Relaxed structures: P63/mmc Zr(0001) on Fm-3m Li3Sb(111)

9 cells of Zr(0001) on 4 of Li3Sb(111), with [2-1-10] along [10-1]; the film is strained by −5.0% and −5.0% in the plane and +3.9% along its normal. The learned potential PET-MAD placed the film on the substrate, for up to three pairs of terminations. DFT then relaxed up to 6 Å on each side of the interface, with the rest of the substrate held and the rest of the film rigid, and the same atoms of each slab alone.

The interface (Li72Sb24Zr45), relaxed in r2SCAN+rVV10:
141
Lattice="-9.2287 0 0 4.6144 -7.9923 0 0 0 48" pbc="T T F"
Li 2.293 -4.01 6.908
Li -0.014 -0.013 6.908
Li -2.163 -6.582 7.333
Li -4.47 -2.586 7.333
Li 2.133 -6.767 7.441
Li -0.175 -2.771 7.441
Sb -4.688 -5.374 8.06
Sb -6.995 -1.378 8.06
Sb 0.051 -5.304 8.32
Sb -2.256 -1.308 8.32
Li -2.347 -4.027 8.945
Li -4.654 -0.03 8.945
Li -4.604 -7.988 9.346
Li -6.911 -3.992 9.346
Li 2.213 -6.719 10.148
Li -0.094 -2.723 10.148
Li -2.199 -6.615 10.199
Li -4.506 -2.619 10.199
Li -4.626 -5.342 11.009
Li -6.934 -1.346 11.009
Li 0.023 -5.318 11.108
Li -2.284 -1.322 11.108
Sb -2.307 -3.996 12.015
Sb 2.307 -3.996 12.015
Sb -4.614 0 12.015
Sb 0 0 12.015
Li -2.307 -6.66 12.957
Li 2.307 -6.66 12.957
Li -4.614 -2.664 12.957
Li 0 -2.664 12.957
Li -4.614 -5.328 13.899
Li 0 -5.328 13.899
Li -6.921 -1.332 13.899
Li -2.307 -1.332 13.899
Li -2.307 -3.996 14.841
Li 2.307 -3.996 14.841
Li -4.614 0 14.841
Li 0 0 14.841
Sb -2.307 -6.66 15.783
Sb 2.307 -6.66 15.783
Sb -4.614 -2.664 15.783
Sb 0 -2.664 15.783
Li -4.614 -5.328 16.725
Li 0 -5.328 16.725
Li -6.921 -1.332 16.725
Li -2.307 -1.332 16.725
Li -2.307 -3.996 17.667
Li 2.307 -3.996 17.667
Li -4.614 0 17.667
Li 0 0 17.667
Li -2.307 -6.66 18.609
Li 2.307 -6.66 18.609
Li -4.614 -2.664 18.609
Li 0 -2.664 18.609
Sb -4.614 -5.328 19.551
Sb 0 -5.328 19.551
Sb -6.921 -1.332 19.551
Sb -2.307 -1.332 19.551
Li -2.307 -3.996 20.492
Li 2.307 -3.996 20.492
Li -4.614 0 20.492
Li 0 0 20.492
Li -2.307 -6.66 21.434
Li 2.307 -6.66 21.434
Li -4.614 -2.664 21.434
Li 0 -2.664 21.434
Li -4.614 -5.328 22.376
Li 0 -5.328 22.376
Li -6.921 -1.332 22.376
Li -2.307 -1.332 22.376
Sb -4.602 -7.98 23.348
Sb -0.012 -7.976 23.274
Sb -2.3 -4.01 23.279
Sb 2.294 -3.995 23.262
Li 2.304 -6.767 24.189
Li -4.525 -2.607 24.166
Li -0.106 -2.596 24.19
Li -2.322 -6.662 24.267
Li -5.262 -4.977 25.278
Li 0.613 -4.96 25.281
Li -6.951 -2.041 25.271
Li -2.288 -1.308 25.385
Li -0.129 -7.936 25.968
Li -2.329 -4.122 25.977
Li -4.508 -7.916 26.249
Sb -4.604 -2.648 27.003
Sb 2.285 -6.715 27.133
Sb -0.071 -2.62 27.15
Li -6.918 -3.98 27.6
Li 0.04 -5.277 27.932
Li -6.967 -1.391 27.949
Sb -2.394 -6.693 28.019
Li -4.711 -5.321 27.961
Li -2.433 -1.377 28.157
Li 0.041 -7.967 28.473
Li -2.307 -3.947 28.489
Zr -0.272 -0.164 29.809
Zr -5.028 -2.896 30.12
Zr 2.395 -5.7 30.201
Zr 0.908 -3.052 30.224
Zr -0.616 -5.635 30.748
Zr -3.726 -5.532 30.741
Zr -6.614 -0.408 30.715
Zr -1.877 -2.706 31.063
Zr -3.373 -0.286 31.069
Zr -6.646 -3.886 32.942
Zr -5.341 -6.684 33.035
Zr -8.428 -1.283 33.019
Zr -2.167 -6.599 33.237
Zr 0.943 -6.454 33.331
Zr -3.708 -3.884 33.266
Zr -0.513 -3.924 33.335
Zr -5.255 -1.292 33.285
Zr -2.19 -1.231 33.626
Zr -3.767 -5.625 36.018
Zr -0.691 -5.625 36.018
Zr 2.385 -5.625 36.018
Zr -5.306 -2.961 36.018
Zr -2.229 -2.961 36.018
Zr 0.847 -2.961 36.018
Zr -6.844 -0.297 36.018
Zr -3.767 -0.297 36.018
Zr -0.691 -0.297 36.018
Zr -5.321 -6.511 38.701
Zr -2.244 -6.511 38.701
Zr 0.832 -6.511 38.701
Zr -6.859 -3.847 38.701
Zr -3.783 -3.847 38.701
Zr -0.706 -3.847 38.701
Zr -8.397 -1.183 38.701
Zr -5.321 -1.183 38.701
Zr -2.244 -1.183 38.701
Zr -3.871 -5.571 41.207
Zr -0.795 -5.571 41.207
Zr 2.281 -5.571 41.207
Zr -5.409 -2.907 41.207
Zr -2.333 -2.907 41.207
Zr 0.743 -2.907 41.207
Zr -6.947 -0.243 41.207
Zr -3.871 -0.243 41.207
Zr -0.795 -0.243 41.207

The strained slab of P63/mmc Zr(0001) alone (Zr45), relaxed in r2SCAN+rVV10:
45
Lattice="-9.2287 0 0 4.6144 -7.9923 0 0 0 24" pbc="T T F"
Zr -3.582 -5.726 6.693
Zr 1.032 -3.064 6.722
Zr -3.582 -0.397 6.724
Zr -0.592 -5.719 7.059
Zr 2.571 -5.631 7.06
Zr -5.202 -3.055 7.056
Zr -2.045 -2.969 7.057
Zr -0.583 -0.393 7.058
Zr -6.668 -0.304 7.061
Zr 1.057 -6.69 9.436
Zr -3.557 -4.034 9.428
Zr -8.173 -1.367 9.443
Zr -5.026 -6.581 9.458
Zr -0.418 -3.916 9.467
Zr -5.032 -1.252 9.462
Zr -2.08 -6.583 9.562
Zr -6.691 -3.919 9.565
Zr -2.079 -1.255 9.563
Zr -3.672 -5.648 12.238
Zr -0.595 -5.648 12.238
Zr 2.481 -5.648 12.238
Zr -5.21 -2.984 12.238
Zr -2.133 -2.984 12.238
Zr 0.943 -2.984 12.238
Zr -6.748 -0.32 12.238
Zr -3.672 -0.32 12.238
Zr -0.595 -0.32 12.238
Zr -5.225 -6.534 14.921
Zr -2.149 -6.534 14.921
Zr 0.928 -6.534 14.921
Zr -6.763 -3.87 14.921
Zr -3.687 -3.87 14.921
Zr -0.61 -3.87 14.921
Zr -8.301 -1.206 14.921
Zr -5.225 -1.206 14.921
Zr -2.149 -1.206 14.921
Zr -3.775 -5.594 17.427
Zr -0.699 -5.594 17.427
Zr 2.377 -5.594 17.427
Zr -5.313 -2.93 17.427
Zr -2.237 -2.93 17.427
Zr 0.839 -2.93 17.427
Zr -6.852 -0.266 17.427
Zr -3.775 -0.266 17.427
Zr -0.699 -0.266 17.427
